Relaxed point defects in BaSrAlTaO6 (F-43m)

Each is one defect in a periodic cell, named by the atoms that it adds and removes. Nearby atoms may have rearranged, and its site needn't be the most stable one. Unless it was free, the lattice is the bulk crystal's, which may come from another functional.

One interstitial Cu atom (Al6Ba6CuO36Sr6Ta6, charge +1), loosely relaxed in r2SCAN:
61
Lattice="3.9421 7.8841 3.9421 -7.8841 3.9421 3.9421 -3.9421 -3.9421 7.8841" pbc="T T T"
Sr -1.961 1.978 2.562
O -5.953 3.928 3.945
O 0.003 5.903 3.93
O -1.995 -0.021 3.999
O -3.961 1.948 3.991
O 0.03 1.99 4.002
Ta -3.992 3.981 3.967
O -1.95 3.974 4.007
Al 0.021 3.968 3.963
O -3.973 -0.019 5.88
Sr -5.917 1.937 5.888
O -3.98 3.933 5.948
O -7.896 3.957 5.905
O 0.036 3.95 5.867
Ba -5.947 5.924 5.911
Sr -1.976 5.907 5.86
Ba 1.984 5.953 5.893
O -3.96 7.914 5.85
O 0.051 7.94 5.918
Ba -1.971 1.967 5.955
O -3.867 -2.027 7.822
O -5.979 0.041 7.835
O -1.998 3.919 7.833
Ta 0.038 3.921 7.847
O -3.975 5.899 7.825
O 0.005 5.947 7.821
O -5.952 7.918 7.845
Ta -3.975 7.924 7.834
O -1.949 7.896 7.811
Ta -3.933 0.005 7.878
O -1.961 0.019 7.882
O -7.89 1.934 7.884
O -3.953 1.981 7.884
Ta -7.847 3.899 7.913
O -5.882 3.924 7.89
Al -3.964 3.926 7.857
Al -0.007 7.883 7.878
O -3.931 9.9 7.856
Cu -5.902 -1.975 8.071
Ba -1.99 5.916 9.511
O -7.875 -0.016 9.847
Sr -9.877 1.973 9.837
Sr -1.967 2 9.827
O -3.935 3.944 9.802
O 0.009 3.948 9.837
Sr -5.896 5.915 9.825
O -3.947 7.903 9.83
O -3.993 -0.036 9.883
Ba -5.921 1.945 9.864
O -7.875 3.916 9.899
O -4.02 5.971 11.741
O -7.904 2.006 11.843
Al -7.885 3.944 11.82
O -5.927 3.919 11.834
Ta -3.958 3.939 11.807
O -1.913 3.9 11.753
O -7.855 5.882 11.791
O -5.874 7.913 11.806
Al -3.968 7.905 11.8
Ba -5.894 5.927 13.777
Al -7.859 7.864 15.746

One interstitial Cu atom (Al6Ba6CuO36Sr6Ta6, charge +3), loosely relaxed in r2SCAN:
61
Lattice="3.9421 7.8841 3.9421 -7.8841 3.9421 3.9421 -3.9421 -3.9421 7.8841" pbc="T T T"
Cu -3.856 1.984 1.982
Sr -1.392 1.983 1.992
O -3.923 1.936 3.811
O -5.934 3.927 3.92
Al -3.96 -0.02 4.007
O -1.985 0.001 3.971
O 0.034 2.001 3.986
Ta -3.957 4.042 4.037
O -1.966 3.965 3.951
Al 0.007 3.963 3.993
O -0.024 5.914 4.003
O -3.964 0.076 5.872
Sr -5.987 1.981 5.927
Ba -1.964 1.99 5.905
O -7.843 3.932 5.913
O -3.978 3.917 5.938
O -0.028 3.983 5.893
Ba -5.904 5.94 5.939
Ba 1.974 5.952 5.943
O -4.011 7.856 5.899
Sr -2.006 5.966 5.982
O -0.008 8.036 5.99
O -3.911 -1.97 7.88
O -5.931 0.022 7.892
O -1.952 0.007 7.86
Ta -3.931 0.069 7.857
O -7.896 1.921 7.946
O -3.927 2.035 7.919
O -5.882 3.932 7.909
Al -3.962 3.958 7.901
O -2.044 3.993 7.873
Ta -0.062 3.993 7.858
O -3.969 5.886 7.892
O -0.052 5.997 7.854
O -5.971 7.894 7.932
Ta -3.995 7.861 7.938
O -1.988 7.927 7.899
O -4.016 9.888 7.923
Ta -7.868 3.914 7.953
O -7.869 -0.127 9.812
Sr -2.007 1.941 9.832
O -3.908 0.051 9.901
Sr -9.934 1.983 9.866
Ba -5.92 1.959 9.853
O -7.869 3.948 9.913
O -3.963 3.991 9.859
O -0.083 3.99 9.886
Sr -5.996 5.937 9.871
Ba -1.978 5.948 9.886
O -3.99 7.848 9.929
O -7.91 2.001 11.789
Ta -3.961 3.872 11.759
Al -7.928 3.958 11.812
Al -0.025 3.952 11.834
O -7.965 5.917 11.808
Al -3.97 7.938 11.795
O -5.948 3.963 11.868
O -1.987 3.987 11.871
O -5.936 7.907 11.863
O -3.952 5.984 11.98
Ba -6.353 5.927 13.8

One interstitial Cu atom (Al6Ba6CuO36Sr6Ta6, charge -1), loosely relaxed in r2SCAN:
61
Lattice="3.9421 7.8841 3.9421 -7.8841 3.9421 3.9421 -3.9421 -3.9421 7.8841" pbc="T T T"
Cu -1.14 1.085 1.02
Sr -2.417 2.423 2.426
O -5.954 3.894 3.914
Al -3.967 -0.013 3.98
O -2.026 0.014 3.961
O -0.031 2.029 3.952
Ta -3.984 4.001 4.006
Al 0.01 3.979 3.968
O 0.041 5.905 3.963
O -4.091 1.911 4.078
O -1.914 4.107 4.099
O -3.975 0.002 5.905
Sr -5.894 1.956 5.943
Ba -2.016 1.977 5.949
O -7.755 3.787 5.882
O 0.039 3.935 5.872
Ba -5.929 5.898 5.897
Sr -1.94 5.938 5.878
Ba 2 5.92 5.901
O -3.926 7.861 5.874
O -3.967 3.945 6.011
O -0.012 7.873 5.967
O -3.766 -1.997 7.685
Ta 0.024 3.931 7.834
O -3.853 9.797 7.828
Al -7.906 0.043 7.874
O -5.976 0.036 7.898
Ta -3.997 -0.025 7.92
O -1.962 0.056 7.917
O -7.911 1.972 7.883
O -3.967 1.994 7.91
Al -3.957 3.941 7.907
O -1.979 3.93 7.894
Ta -7.917 3.981 7.881
O -5.906 3.975 7.93
O -3.955 5.859 7.898
O 0.03 5.919 7.893
Ta -3.929 7.825 7.871
O -1.942 7.785 7.858
O -5.926 7.875 7.875
O -8.018 0.142 9.8
Sr -2.014 1.906 9.799
Sr -9.822 1.989 9.838
O 0.103 3.876 9.802
O -3.941 3.963 9.826
Ba -1.955 5.898 9.841
O -3.964 0.017 9.914
Ba -5.922 2.036 9.886
O -7.908 3.959 9.883
Sr -5.895 5.871 9.866
O -3.912 7.898 9.863
O -1.841 3.69 11.545
O -5.873 7.865 11.74
O -7.906 2.066 11.827
Al -7.896 3.95 11.827
O -5.89 3.956 11.829
O -7.861 5.867 11.794
O -3.948 5.971 11.808
Ta -3.852 3.979 11.854
Ba -5.87 5.871 13.753
Al -7.718 7.64 15.534

One interstitial Cu atom (Al6Ba6CuO36Sr6Ta6, atomic moments summing to 0.8 μB), loosely relaxed in r2SCAN:
61
Lattice="3.9421 7.8841 3.9421 -7.8841 3.9421 3.9421 -3.9421 -3.9421 7.8841" pbc="T T T"
Cu -1.058 1.079 1.043
Sr -2.366 2.387 2.399
O -0.036 2.015 3.935
O -5.967 3.904 3.913
O 0.021 5.891 3.945
Al -3.953 -0.01 3.965
O -2.015 0.02 3.95
O -4.061 1.925 4.045
Ta -3.997 4.014 4.015
Al 0.01 3.966 3.956
O -1.929 4.077 4.069
O -3.965 0.02 5.895
Sr -5.904 1.956 5.927
Ba -2.004 1.994 5.936
O -7.764 3.795 5.915
O 0.034 3.935 5.866
Ba -5.926 5.907 5.9
Sr -1.957 5.909 5.899
Ba 2 5.906 5.904
O -3.932 7.867 5.875
O 0.04 7.892 5.935
O -3.973 3.949 6.007
O -3.804 -1.952 7.72
Ta 0.023 3.928 7.831
O -1.932 7.798 7.84
O -3.878 9.806 7.834
Al -7.893 0.023 7.874
O -5.956 0.009 7.903
Ta -3.969 0.032 7.895
O -1.962 0.075 7.917
O -7.904 1.957 7.896
O -3.969 2.018 7.905
Al -3.959 3.949 7.904
O -1.98 3.937 7.891
Ta -7.903 3.961 7.915
O -5.907 3.977 7.942
O -3.951 5.861 7.899
O 0.039 5.922 7.886
Ta -3.925 7.825 7.867
O -5.928 7.872 7.873
O -7.99 0.103 9.812
Sr -1.996 1.929 9.817
Sr -9.834 1.978 9.836
O 0.069 3.886 9.813
O -3.953 3.954 9.827
Ba -1.951 5.905 9.836
O -3.973 0.001 9.897
Ba -5.943 2.005 9.876
O -7.913 3.956 9.896
Sr -5.904 5.898 9.851
O -3.908 7.886 9.866
O -1.901 3.769 11.639
O -7.917 2.065 11.825
O -5.915 3.944 11.825
Ta -3.935 3.94 11.822
Al -7.909 3.956 11.832
O -7.861 5.873 11.799
O -3.896 5.936 11.834
O -5.867 7.847 11.753
Ba -5.872 5.875 13.757
Al -7.718 7.632 15.527

One interstitial Cu atom (Al6Ba6CuO36Sr6Ta6, charge +2, atomic moments summing to 0.9 μB), loosely relaxed in r2SCAN:
61
Lattice="3.9421 7.8841 3.9421 -7.8841 3.9421 3.9421 -3.9421 -3.9421 7.8841" pbc="T T T"
Al -0.024 0.013 0.012
Cu -3.842 1.982 1.982
Sr -1.39 1.991 1.999
O -3.955 1.936 3.896
O -5.945 3.935 3.927
O -1.957 3.946 3.937
Al -3.965 -0.01 3.99
O -1.984 0.012 3.962
O 0.043 2.002 3.987
Ta -3.956 4.011 4.007
Al 0.007 3.971 3.99
O -0.022 5.915 3.981
O -3.957 0.042 5.878
Sr -5.961 1.983 5.914
Ba -1.974 1.99 5.898
O -7.84 3.938 5.911
O -3.97 3.938 5.937
O -0.035 3.987 5.895
Ba -5.893 5.936 5.934
Ba 1.959 5.966 5.945
O -4.01 7.865 5.9
Sr -2.003 5.97 5.959
O -0.039 7.951 5.986
O -3.909 -1.973 7.882
Al -7.913 0.045 7.869
O -5.927 0.014 7.898
O -1.949 0.003 7.858
Ta -3.929 0.062 7.851
O -7.893 1.934 7.917
O -3.925 2.03 7.908
Ta -7.866 3.911 7.947
O -5.879 3.93 7.907
Al -3.96 3.959 7.9
O -2.044 3.994 7.876
Ta -0.062 3.996 7.867
O -3.977 5.891 7.906
O -0.046 5.984 7.885
O -5.973 7.901 7.937
Ta -3.996 7.87 7.94
O -1.996 7.915 7.904
O -4.015 9.895 7.923
O -7.896 -0.044 9.813
Sr -2.015 1.958 9.848
O -3.898 0.049 9.898
Sr -9.907 1.963 9.865
Ba -5.925 1.952 9.857
O -7.873 3.944 9.907
O -3.959 3.967 9.858
O -0.085 3.984 9.894
Sr -5.975 5.932 9.886
Ba -1.992 5.944 9.896
O -3.986 7.881 9.921
O -7.901 1.998 11.81
Al -7.925 3.95 11.813
Ta -3.963 3.904 11.788
O -7.962 5.914 11.808
O -5.961 3.961 11.858
O -1.98 3.995 11.88
O -3.983 5.981 11.894
O -5.941 7.91 11.852
Ba -6.33 5.931 13.803
